Relaxed structures from a DFT study of gaseous As(vinyl)3; name: trivinylarsine

They can include metastable forms and fragments. An ion may have rearranged or come apart. Learned potentials proposed many of the starting structures.

The neutral form of As(vinyl)3 (1 As, 6 C and 9 H atoms, singlet), relaxed in ωB97X-D3(BJ):
16
pbc="F F F"
As 0.317 -0.511 -0.683
C 2.754 1.001 -0.789
C 1.544 0.922 -0.234
H 3.45 1.814 -0.55
H 3.102 0.251 -1.51
H 1.213 1.683 0.485
C -2.4 0.557 -0.631
C -1.176 0.637 -1.155
H -3.216 1.202 -0.979
H -2.641 -0.158 0.164
H -0.969 1.356 -1.957
C -0.38 -2.204 1.525
C -0.253 -0.94 1.116
H -0.161 -3.045 0.857
H -0.705 -2.453 2.542
H -0.479 -0.11 1.798

The cation of As(vinyl)3 (1 As, 6 C and 9 H atoms, charge +1, doublet), relaxed in ωB97X-D3(BJ):
16
pbc="F F F"
As 0.022 -0.249 -0.612
C 2.474 0.972 0.08
C 1.542 0.82 -0.873
H 3.358 1.592 -0.104
H 2.384 0.513 1.07
H 1.64 1.263 -1.869
C -2.728 0.081 -1.073
C -1.497 0.477 -1.431
H -3.614 0.507 -1.556
H -2.905 -0.665 -0.29
H -1.32 1.187 -2.244
C 0.475 -1.605 1.824
C -0.291 -0.708 1.194
H 0.296 -1.847 2.877
H 1.299 -2.131 1.329
H -1.135 -0.205 1.677
